Relaxed structures: Pbam PbZrO3(100) on Pm-3m Ca3BiN(110)

1 cell of PbZrO3(100) on 3 of Ca3BiN(110), with [001] along [1-11]; the film is strained by +3.1% and +1.2% in the plane and −1.4% along its normal. The learned potential PET-MAD placed the film on the substrate, for up to three pairs of terminations. DFT then relaxed up to 6 Å on each side of the interface, with the rest of the substrate held and the rest of the film rigid, and the same atoms of each slab alone.

The interface (21 Bi, 63 Ca, 21 N, 84 O, 28 Pb and 28 Zr atoms), relaxed in r2SCAN+rVV10:
245
Lattice="4.8769 6.897 0 -9.7538 6.897 0 0 0 57.6" pbc="T T F"
Ca -7.319 5.337 6.538
Ca -2.442 5.337 6.538
Ca 2.435 5.337 6.538
Ca 0.001 3.282 7.857
N -2.442 3.603 7.896
N 2.434 3.603 7.896
Bi -4.879 6.813 7.89
Bi -0.002 6.813 7.89
Ca -4.876 10.179 7.857
Ca 0.001 10.179 7.857
N -2.442 10.5 7.896
Bi -4.879 13.71 7.89
Ca -7.314 8.52 9.42
Ca -2.437 8.52 9.42
Ca 2.44 8.52 9.42
Ca -2.437 5.089 9.728
Ca 2.439 5.089 9.728
Ca -2.437 11.986 9.728
Ca 0.001 0.014 11.311
Bi -0.003 3.398 11.326
N -7.317 6.902 11.328
Ca -4.876 6.911 11.311
N -2.44 6.902 11.328
Ca 0.001 6.911 11.311
N 2.436 6.902 11.328
Bi -4.88 10.295 11.326
Bi -0.003 10.295 11.326
Ca -2.438 1.724 13.019
Ca -7.315 5.173 13.019
Ca -2.438 5.173 13.019
Ca 2.438 5.173 13.019
Ca -7.315 8.621 13.019
Ca -2.439 8.621 13.019
Bi 0 0 14.743
Ca -4.877 3.449 14.743
N -2.439 3.449 14.743
Ca 0 3.449 14.743
N 2.438 3.448 14.743
Bi -4.877 6.897 14.743
Bi 0 6.897 14.743
Ca -4.877 10.345 14.743
N -2.439 10.345 14.743
Ca -2.438 1.724 16.467
Ca -7.315 5.173 16.467
Ca -2.438 5.173 16.467
Ca 2.438 5.173 16.467
Ca -7.315 8.621 16.467
Ca -2.439 8.621 16.467
Ca 0 0 18.192
Bi -4.877 3.449 18.192
Bi 0 3.449 18.192
N -7.315 6.897 18.192
Ca -4.877 6.897 18.192
N -2.439 6.897 18.192
Ca 0 6.897 18.192
N 2.438 6.897 18.192
Bi -4.877 10.345 18.192
Ca -2.438 1.724 19.916
Ca -7.315 5.173 19.916
Ca -2.438 5.173 19.916
Ca 2.438 5.173 19.916
Ca -7.315 8.621 19.916
Ca -2.439 8.621 19.916
Bi 0 0 21.64
Ca -4.877 3.449 21.64
N -2.439 3.449 21.64
Ca 0 3.449 21.64
N 2.438 3.448 21.64
Bi -4.877 6.897 21.64
Bi 0 6.897 21.64
Ca -4.877 10.345 21.64
N -2.439 10.345 21.64
Ca -2.438 1.724 23.364
Ca -7.315 5.173 23.364
Ca -2.438 5.173 23.364
Ca 2.438 5.173 23.364
Ca -7.315 8.621 23.364
Ca -2.439 8.621 23.364
Ca 0.025 0.047 25.044
Bi -0.006 3.454 24.993
Ca -4.899 6.898 25.05
Ca 0.005 6.875 25.027
N -7.302 6.895 25.092
N -2.481 6.905 25.074
N 2.459 6.886 25.076
Bi -0.021 10.349 25.099
Bi -4.857 10.355 25.101
Ca -2.491 5.247 26.732
Ca 2.438 8.51 26.818
Ca -2.534 12.103 26.847
Ca 2.637 5.207 26.916
Ca -7.194 8.617 26.854
Ca -2.538 8.635 26.884
Bi -0.174 6.912 28.142
Ca -0.039 3.651 28.165
Ca -4.733 3.559 28.364
Bi -9.636 7.045 28.379
N 2.45 3.494 28.514
Bi -4.821 6.912 28.489
N -2.431 3.225 28.57
N -2.42 10.468 28.816
Ca -4.849 10.182 29.287
Ca -7.039 5.587 30.263
Pb -7.892 9.264 30.311
Zr -1.962 2.394 30.403
O -0.194 3.81 30.391
Pb -1.461 9.146 30.484
Zr 0.708 5.779 30.72
O 1.982 7.396 30.67
Ca -2.809 5.753 30.876
Ca 3.938 6.157 31.18
O -3.068 3.521 31.588
O -5.328 10.217 31.693
O 2.114 4.849 31.797
O -0.771 6.341 31.818
O -2.956 8.057 31.819
O -5.811 4.585 31.896
O -8.376 6.283 31.902
O -0.714 1.419 32.002
Pb -5.071 8.153 32.613
O -3.069 5.657 33.246
Zr -4.424 4.049 33.273
Zr -9.099 7.623 33.313
Pb -3.064 11.393 33.303
O -0.322 8.923 33.379
Zr -6.649 10.906 33.372
Pb -0.927 4.092 33.485
Zr -1.77 7.431 33.498
O -5.473 12.587 33.55
Pb 1.72 7.759 33.609
O -7.988 9.285 33.621
O -2.79 3.039 34.495
O -0.535 6.24 34.614
O -5.372 9.76 34.596
O -5.566 4.667 34.839
O -7.935 6.486 34.775
O -0.58 1.184 34.941
O -2.925 8.29 34.875
O 2.077 4.78 34.998
Pb 1.662 2.559 36.015
Pb -5.432 12.788 35.95
O -0.377 3.81 36.069
O 1.553 7.641 36.124
Zr -6.693 5.708 36.209
Zr -4.248 9.168 36.207
Zr -1.819 2.259 36.296
Zr 0.629 5.719 36.3
O -3.323 11.088 36.386
Pb -2.983 5.673 36.503
O -5.21 7.253 36.531
Pb -0.619 9.189 36.547
O -3.022 3.419 37.5
O -0.866 6.454 37.507
O -0.693 1.282 37.707
O -5.71 4.519 37.702
O 1.93 4.978 37.703
O -2.808 8.636 37.708
O -7.649 6.703 37.895
O -5.499 9.74 37.897
O -3.306 5.903 38.873
Pb -5.527 7.487 38.898
Pb -3.012 10.868 38.857
O -0.315 8.964 39.014
Zr -9.146 7.432 39.106
Zr -6.698 10.893 39.108
Zr -4.264 3.987 39.197
Zr -1.819 7.447 39.194
O -5.194 12.412 39.284
O 1.567 2.456 39.432
Pb -0.645 4.032 39.402
Pb 1.862 7.414 39.443
O -2.77 3.247 40.403
O -0.614 6.293 40.402
O -0.83 1.071 40.605
O -5.566 4.723 40.603
O 2.073 5.192 40.597
O -2.943 8.423 40.606
O -7.895 6.862 40.797
O -5.742 9.899 40.793
O -0.336 3.807 41.769
Pb -7.861 9.113 41.799
Pb -5.498 12.631 41.755
O 1.553 7.641 41.921
Zr -6.693 5.708 42.006
Zr -4.248 9.168 42.004
Zr -1.819 2.259 42.093
Zr 0.629 5.719 42.096
O -3.323 11.088 42.183
Pb -2.983 5.673 42.299
O -5.21 7.253 42.327
Pb -0.619 9.189 42.343
O -3.022 3.419 43.297
O -0.866 6.454 43.303
O -0.693 1.282 43.504
O -5.71 4.519 43.498
O 1.93 4.978 43.5
O -2.808 8.636 43.505
O -7.649 6.703 43.692
O -5.499 9.74 43.694
O -3.306 5.903 44.67
Pb -5.527 7.487 44.695
Pb -3.012 10.868 44.653
O -0.315 8.964 44.81
Zr -9.146 7.432 44.903
Zr -6.698 10.893 44.905
Zr -4.264 3.987 44.993
Zr -1.819 7.447 44.991
O -5.194 12.412 45.08
O 1.567 2.456 45.228
Pb -0.645 4.032 45.199
Pb 1.862 7.414 45.24
O -0.893 1.183 46.298
O -2.814 3.393 46.334
O 1.94 5.201 46.291
O -0.778 6.28 46.337
O -5.625 4.677 46.363
O -2.925 8.498 46.363
O -8.038 6.825 46.623
O -5.756 10.053 46.625
O -0.205 3.711 47.466
Pb -5.237 12.443 47.519
Pb -7.898 9.147 47.57
O 1.561 7.633 47.72
Zr -1.839 2.211 47.836
Zr 0.665 5.75 47.841
Zr -6.624 5.778 47.817
O -5.354 7.35 47.845
Zr -4.294 9.072 47.819
O -3.396 11.137 47.864
Pb -0.862 9.349 48.05
Pb -2.851 5.586 48.147
O -2.516 3.592 49.211
O -5.892 4.428 49.183
O -0.862 5.927 49.213
O -2.776 8.828 49.185
O -0.59 1.489 49.362
O 1.77 4.813 49.353
O -7.868 6.551 49.467
O -5.437 9.982 49.471
Pb -2.977 10.839 50.259
Pb -0.708 4.06 50.438
Zr -9.138 7.445 50.554
Zr -6.706 10.882 50.554
O -5.459 12.6 51.021
O -8.033 9.248 51.07

The strained slab of Pbam PbZrO3(100) alone (84 O, 28 Pb and 28 Zr atoms), relaxed in r2SCAN+rVV10:
140
Lattice="4.8769 6.897 0 -9.7538 6.897 0 0 0 34.56" pbc="T T F"
O -0.504 3.935 6.803
O 1.83 7.458 6.831
Zr -1.807 2.278 7.309
Zr 0.629 5.724 7.309
Pb -7.825 9.114 7.484
Pb -0.658 9.219 7.599
O -3.092 3.151 8.397
O -0.625 6.642 8.397
O -0.536 1.477 8.536
O 1.805 4.79 8.536
O -5.731 4.316 8.692
O -7.661 7.241 8.671
O -2.603 8.741 8.693
O -6.004 9.585 8.671
Pb -5.694 7.609 9.818
Pb -2.751 10.701 9.867
O -3.129 5.795 10.027
Zr -9.18 7.394 10.033
O -0.246 8.93 10.026
Zr -6.654 10.967 10.032
Zr -4.219 4.089 10.053
Zr -1.884 7.392 10.056
O -5.209 12.439 10.158
Pb -0.635 4.034 10.279
Pb 1.586 7.633 10.345
O 1.42 2.578 10.351
O -2.756 3.078 11.229
O -0.442 6.348 11.23
O -5.58 4.65 11.515
O -7.687 6.913 11.5
O -2.866 8.489 11.515
O -5.703 9.721 11.501
O -0.664 1.083 11.612
O 2.134 5.041 11.611
Pb -7.961 9.211 12.612
O -0.382 3.853 12.66
Pb -5.622 12.729 12.725
O 1.555 7.655 12.798
Zr -6.691 5.722 12.883
Zr -4.246 9.181 12.88
Zr -1.817 2.273 12.97
Zr 0.631 5.733 12.973
O -3.321 11.102 13.06
Pb -2.981 5.687 13.176
O -5.208 7.266 13.204
Pb -0.617 9.203 13.22
O -3.02 3.433 14.174
O -0.864 6.468 14.181
O -0.691 1.295 14.381
O -5.708 4.533 14.375
O 1.932 4.992 14.377
O -2.806 8.65 14.382
O -7.647 6.717 14.569
O -5.497 9.754 14.571
O -3.304 5.917 15.547
Pb -3.01 10.882 15.53
Pb -5.525 7.501 15.572
O -0.313 8.978 15.687
Zr -9.144 7.446 15.78
Zr -6.696 10.907 15.782
Zr -4.262 4.001 15.87
Zr -1.817 7.461 15.868
O -5.192 12.426 15.957
O 1.569 2.47 16.105
Pb -0.643 4.045 16.076
Pb 1.864 7.428 16.117
O -2.768 3.261 17.076
O -0.612 6.306 17.075
O -0.828 1.085 17.279
O -5.564 4.737 17.276
O 2.075 5.206 17.27
O -2.941 8.437 17.279
O -7.893 6.875 17.47
O -5.74 9.913 17.467
O -0.334 3.821 18.443
Pb -5.496 12.645 18.428
Pb -7.859 9.127 18.473
O 1.555 7.655 18.595
Zr -6.691 5.722 18.679
Zr -4.246 9.181 18.677
Zr -1.817 2.273 18.766
Zr 0.631 5.733 18.77
O -3.321 11.102 18.857
Pb -2.981 5.687 18.973
O -5.208 7.266 19.001
Pb -0.617 9.203 19.017
O -3.02 3.433 19.971
O -0.864 6.468 19.977
O -0.691 1.295 20.177
O -5.708 4.533 20.172
O 1.932 4.992 20.173
O -2.806 8.65 20.178
O -7.647 6.717 20.366
O -5.497 9.754 20.367
O -3.304 5.917 21.344
Pb -3.01 10.882 21.327
Pb -5.525 7.501 21.368
O -0.313 8.978 21.484
Zr -9.144 7.446 21.576
Zr -6.696 10.907 21.579
Zr -4.262 4.001 21.667
Zr -1.817 7.461 21.665
O -5.192 12.426 21.754
O 1.569 2.47 21.902
Pb -0.643 4.045 21.872
Pb 1.864 7.428 21.913
O -0.891 1.197 22.972
O -2.812 3.407 23.008
O -5.623 4.691 23.037
O 1.942 5.215 22.965
O -0.776 6.293 23.01
O -2.923 8.512 23.037
O -8.036 6.839 23.297
O -5.754 10.067 23.299
O -0.203 3.725 24.14
Pb -7.896 9.161 24.243
Pb -5.235 12.457 24.193
O 1.563 7.647 24.394
Zr -1.837 2.224 24.51
Zr -6.622 5.792 24.491
Zr 0.667 5.764 24.515
O -5.352 7.364 24.519
Zr -4.292 9.086 24.493
O -3.394 11.15 24.538
Pb -0.86 9.363 24.723
Pb -2.849 5.6 24.82
O -2.514 3.606 25.885
O -5.89 4.442 25.857
O -0.86 5.941 25.887
O -2.774 8.842 25.858
O -0.588 1.503 26.035
O 1.772 4.827 26.027
O -7.866 6.565 26.14
O -5.435 9.996 26.144
Pb -2.975 10.853 26.933
Pb -0.706 4.074 27.112
Zr -9.136 7.459 27.228
Zr -6.704 10.895 27.228
O -8.031 9.262 27.743
O -5.457 12.614 27.694

The interface (21 Bi, 63 Ca, 21 N, 84 O, 28 Pb and 28 Zr atoms), relaxed in r2SCAN+rVV10:
245
Lattice="4.8769 6.897 0 -9.7538 6.897 0 0 0 57.6" pbc="T T F"
Ca -7.319 5.337 6.53
Ca -2.442 5.337 6.53
Ca 2.435 5.337 6.53
Ca 0.001 3.282 7.849
Ca -4.876 10.179 7.849
Ca 0.001 10.179 7.849
N -2.442 3.603 7.888
N 2.434 3.603 7.888
Bi -4.879 6.813 7.882
Bi -0.002 6.813 7.882
N -2.442 10.5 7.888
Bi -4.879 13.71 7.882
Ca -7.314 8.52 9.412
Ca -2.437 8.52 9.412
Ca 2.44 8.52 9.412
Ca -2.437 5.089 9.72
Ca 2.439 5.089 9.72
Ca -2.437 11.986 9.72
Ca 0.001 0.014 11.303
Bi -0.003 3.398 11.318
N -7.317 6.902 11.32
Ca -4.876 6.911 11.303
N -2.44 6.902 11.32
Ca 0.001 6.911 11.303
N 2.436 6.902 11.32
Bi -4.88 10.295 11.318
Bi -0.003 10.295 11.318
Ca -2.438 1.724 13.011
Ca -7.315 5.173 13.011
Ca -2.438 5.173 13.011
Ca 2.438 5.173 13.011
Ca -7.315 8.621 13.011
Ca -2.439 8.621 13.011
Bi 0 0 14.735
Ca -4.877 3.449 14.735
N -2.439 3.449 14.735
Ca 0 3.449 14.735
N 2.438 3.448 14.735
Bi -4.877 6.897 14.735
Bi 0 6.897 14.735
Ca -4.877 10.345 14.735
N -2.439 10.345 14.735
Ca -2.438 1.724 16.459
Ca -7.315 5.173 16.459
Ca -2.438 5.173 16.459
Ca 2.438 5.173 16.459
Ca -7.315 8.621 16.459
Ca -2.439 8.621 16.459
Ca 0 0 18.184
Bi -4.877 3.449 18.184
Bi 0 3.449 18.184
N -7.315 6.897 18.184
Ca -4.877 6.897 18.184
N -2.439 6.897 18.184
Ca 0 6.897 18.184
N 2.438 6.897 18.184
Bi -4.877 10.345 18.184
Ca -2.438 1.724 19.908
Ca -7.315 5.173 19.908
Ca -2.438 5.173 19.908
Ca 2.438 5.173 19.908
Ca -7.315 8.621 19.908
Ca -2.439 8.621 19.908
Bi 0 0 21.632
Ca -4.877 3.449 21.632
N -2.439 3.449 21.632
Ca 0 3.449 21.632
N 2.438 3.448 21.632
Bi -4.877 6.897 21.632
Bi 0 6.897 21.632
Ca -4.877 10.345 21.632
N -2.439 10.345 21.632
Ca -2.438 1.724 23.356
Ca -7.315 5.173 23.356
Ca -2.438 5.173 23.356
Ca 2.438 5.173 23.356
Ca -7.315 8.621 23.356
Ca -2.439 8.621 23.356
Ca -9.732 6.882 25.016
Ca -0.035 6.916 25.026
Bi -4.892 10.345 24.993
Bi -4.856 3.444 25.081
Bi -0.012 3.449 25.086
N -7.306 6.914 25.086
Ca -4.848 6.936 25.053
N -2.42 6.88 25.075
N 2.394 6.894 25.066
Ca 2.429 5.183 26.617
Ca -2.561 5.196 26.826
Ca -7.266 8.512 26.835
Ca -2.338 8.634 26.918
Ca 2.325 8.621 26.901
Ca -7.097 5.184 26.957
Bi 4.705 6.859 28.131
Ca -4.779 10.467 28.203
Ca 0.06 3.486 28.292
Bi -4.74 7.021 28.382
Bi 0.01 6.937 28.488
N -2.424 10.354 28.529
N -7.325 10.208 28.668
N -2.355 3.536 28.76
Ca -0.087 10.245 29.149
Pb 2.346 5.394 30.025
Ca -2.169 5.457 30.248
O -5.055 10.746 30.415
Zr -6.718 9.148 30.487
Pb -1.345 2.234 30.553
O -7.609 7.295 30.641
Ca -3.101 9.536 30.721
Zr -4.134 12.664 30.755
Ca -5.758 6 31.198
O -0.599 10.139 31.507
O 1.932 3.209 31.778
O -0.882 4.413 31.832
O -5.231 8.278 31.785
O -2.797 11.633 31.821
O 4.31 6.496 31.928
Pb -0.158 7.97 31.938
O -3.455 6.07 31.954
O 2.001 8.37 31.96
O -2.696 8.938 33.122
Zr 0.542 3.982 33.263
Pb -2.861 4.268 33.344
Zr -4.113 7.498 33.306
O -0.391 2.087 33.433
O 2.002 5.539 33.446
Zr -1.744 10.793 33.428
O -5.692 5.807 33.547
Zr 3.064 7.375 33.497
Pb -8.18 7.663 33.572
Pb -5.845 10.996 33.609
O 2.016 2.897 34.583
O 4.557 6.45 34.64
O -0.654 4.781 34.738
O -3.193 6.27 34.848
O -0.358 10.146 34.781
O -5.108 8.365 34.944
O -3.067 11.268 34.913
O 1.932 8.13 34.958
Pb -5.462 5.856 35.881
O -7.644 7.227 36.02
O -5.721 11.032 36.133
Zr -1.769 5.661 36.215
Zr 0.663 9.098 36.218
Pb -3.138 9.226 36.162
Zr -6.646 9.11 36.308
Zr -4.216 12.546 36.304
O -0.844 7.582 36.395
Pb -0.504 2.167 36.511
O -2.731 3.746 36.539
Pb 1.86 5.683 36.555
O 1.613 2.947 37.515
O 4.334 6.81 37.509
O -0.329 5.129 37.717
O 1.646 7.91 37.71
O -5.345 8.368 37.712
O -3.091 11.569 37.715
O -3.02 6.233 37.905
O -0.293 10.094 37.904
O -0.827 2.396 38.882
Pb -3.049 3.98 38.907
Pb -0.533 7.361 38.865
O 2.164 5.458 39.022
Zr -4.219 7.386 39.117
Zr -1.79 10.823 39.115
Zr 0.66 3.941 39.203
Zr 3.091 7.377 39.205
O -2.715 8.906 39.292
O -5.708 5.846 39.44
Pb -7.92 7.422 39.41
Pb -5.413 10.805 39.451
O 1.865 2.786 40.41
O 4.586 6.638 40.411
O -0.464 4.917 40.614
O 1.789 8.113 40.611
O -5.202 8.582 40.605
O -3.228 11.358 40.614
O -3.263 6.392 40.802
O -0.539 10.252 40.805
Pb -5.382 5.607 41.807
O -7.611 7.198 41.778
Pb -3.019 9.124 41.763
O -5.721 11.032 41.929
Zr -1.769 5.661 42.012
Zr 0.663 9.098 42.014
Zr -6.646 9.11 42.105
Zr -4.216 12.546 42.101
O -0.844 7.582 42.192
Pb -0.504 2.167 42.308
O -2.731 3.746 42.336
Pb 1.86 5.683 42.352
O 1.613 2.947 43.312
O 4.334 6.81 43.306
O -0.329 5.129 43.513
O 1.646 7.91 43.507
O -5.345 8.368 43.508
O -3.091 11.569 43.512
O -3.02 6.233 43.702
O -0.293 10.094 43.7
O -0.827 2.396 44.678
Pb -3.049 3.98 44.703
Pb -0.533 7.361 44.662
O 2.164 5.458 44.819
Zr -4.219 7.386 44.913
Zr -1.79 10.823 44.911
Zr 0.66 3.941 44.999
Zr 3.091 7.377 45.002
O -2.715 8.906 45.089
O -5.708 5.846 45.237
Pb -7.92 7.422 45.207
Pb -5.413 10.805 45.248
O 4.577 6.526 46.114
O 1.915 2.804 46.155
O -0.544 4.913 46.351
O -5.192 8.555 46.395
O -3.203 11.351 46.408
O 1.832 8.021 46.538
O -3.283 6.466 46.643
O -0.554 10.206 46.589
O -7.552 7.143 47.45
Pb -5.437 5.705 47.547
Pb -3.05 9.066 47.483
O -5.677 11.026 47.721
Zr -1.711 5.618 47.796
Zr 0.644 9.103 47.829
Zr -4.216 12.609 47.847
Zr -6.744 9.187 47.878
O -0.907 7.596 47.988
O -2.976 3.883 48.219
Pb 2.221 6.13 48.268
O 4.306 6.931 48.913
O 1.587 2.645 49.15
O -5.426 8.267 49.265
O -3.049 11.738 49.342
O -0.614 5.196 49.44
O 1.429 7.955 49.411
Pb -0.424 2.202 49.612
O -3.083 6.429 49.625
O -0.479 10.034 49.589
Pb -0.5 7.223 50.352
Pb -3.355 4.245 50.452
Zr -4.332 7.533 50.594
Zr -1.917 10.876 50.577
O -5.406 5.601 51.12
O -3.069 9.155 51.073

The strained slab of Pbam PbZrO3(100) alone (84 O, 28 Pb and 28 Zr atoms), relaxed in r2SCAN+rVV10:
140
Lattice="4.8769 6.897 0 -9.7538 6.897 0 0 0 34.56" pbc="T T F"
O -7.84 7.374 6.82
O -5.582 10.954 6.758
Zr -6.628 9.068 7.293
Zr -4.097 12.555 7.289
Pb 2.236 5.512 7.447
Pb -0.816 2.339 7.56
O 1.778 3.199 8.207
O 4.24 6.495 8.295
O 2.102 8.205 8.442
O -0.769 4.342 8.565
O -5.48 8.444 8.65
O -3.051 11.67 8.577
O -3.203 6.323 8.716
O -0.253 10.181 8.878
Pb -0.092 8.061 9.251
Pb -2.893 4.404 9.645
O 1.961 5.581 9.712
O -0.369 2.015 9.801
Zr -4.126 7.475 9.953
Zr -1.702 10.954 10.007
Zr 0.606 3.999 10.066
Zr 3.087 7.403 10.105
O -2.711 9.014 10.201
Pb -7.984 7.533 10.333
O -5.704 5.919 10.388
Pb -5.342 10.796 10.434
O 1.907 2.871 11.233
O 4.507 6.536 11.28
O 1.678 8.162 11.358
O -0.507 4.844 11.497
O -5.213 8.642 11.518
O -3.248 11.425 11.493
O -3.247 6.419 11.652
O -0.604 10.297 11.761
Pb -2.932 9.203 12.604
Pb -5.362 5.723 12.668
O -7.694 7.293 12.659
O -5.724 11.076 12.811
Zr -1.771 5.705 12.893
Zr 0.66 9.143 12.896
Zr -6.649 9.154 12.986
Zr -4.219 12.591 12.983
O -0.846 7.626 13.073
Pb -0.506 2.211 13.189
O -2.734 3.791 13.217
Pb 1.858 5.727 13.233
O 1.61 2.992 14.193
O 4.332 6.854 14.187
O -0.331 5.174 14.394
O 1.644 7.955 14.388
O -5.347 8.413 14.389
O -3.094 11.614 14.393
O -3.022 6.278 14.583
O -0.295 10.138 14.582
Pb -0.535 7.406 15.543
O -0.83 2.441 15.56
Pb -3.051 4.025 15.585
O 2.161 5.502 15.7
Zr -4.222 7.431 15.795
Zr -1.792 10.867 15.793
Zr 0.657 3.985 15.881
Zr 3.089 7.422 15.883
O -2.718 8.95 15.97
O -5.71 5.891 16.118
Pb -7.922 7.467 16.088
Pb -5.415 10.849 16.129
O 1.862 2.831 17.088
O 4.584 6.683 17.089
O -0.467 4.961 17.292
O 1.787 8.158 17.289
O -5.204 8.627 17.283
O -3.23 11.403 17.292
O -3.266 6.437 17.48
O -0.542 10.297 17.483
Pb -3.021 9.169 18.441
Pb -5.385 5.651 18.485
O -7.613 7.242 18.456
O -5.724 11.076 18.608
Zr -1.771 5.705 18.69
Zr 0.66 9.143 18.692
Zr -6.649 9.154 18.783
Zr -4.219 12.591 18.779
O -0.846 7.626 18.869
Pb -0.506 2.211 18.986
O -2.734 3.791 19.014
Pb 1.858 5.727 19.03
O 1.61 2.992 19.99
O 4.332 6.854 19.984
O -0.331 5.174 20.191
O 1.644 7.955 20.185
O -5.347 8.413 20.186
O -3.094 11.614 20.19
O -3.022 6.278 20.38
O -0.295 10.138 20.378
Pb -0.535 7.406 21.34
O -0.83 2.441 21.357
Pb -3.051 4.025 21.381
O 2.161 5.502 21.497
Zr -4.222 7.431 21.591
Zr -1.792 10.867 21.589
Zr 0.657 3.985 21.677
Zr 3.089 7.422 21.68
O -2.718 8.95 21.767
O -5.71 5.891 21.915
Pb -7.922 7.467 21.885
Pb -5.415 10.849 21.926
O 1.913 2.849 22.833
O 4.575 6.57 22.792
O -0.546 4.957 23.029
O -5.195 8.6 23.072
O -3.205 11.395 23.086
O 1.83 8.066 23.216
O -3.286 6.511 23.321
O -0.556 10.25 23.267
O -7.554 7.188 24.128
Pb -5.44 5.749 24.225
Pb -3.053 9.111 24.161
O -5.68 11.071 24.399
Zr -1.714 5.662 24.474
Zr 0.642 9.147 24.507
Zr -4.219 12.654 24.525
Zr -6.747 9.231 24.556
O -0.909 7.64 24.666
O -2.978 3.928 24.898
Pb 2.219 6.175 24.946
O 4.304 6.975 25.591
O 1.585 2.69 25.828
O -5.429 8.312 25.942
O -3.051 11.783 26.02
O -0.616 5.24 26.118
O 1.426 8 26.089
Pb -0.426 2.246 26.29
O -3.085 6.473 26.303
O -0.481 10.078 26.267
Pb -0.502 7.267 27.03
Pb -3.358 4.289 27.13
Zr -4.335 7.577 27.272
Zr -1.919 10.92 27.255
O -5.408 5.646 27.798
O -3.071 9.2 27.751
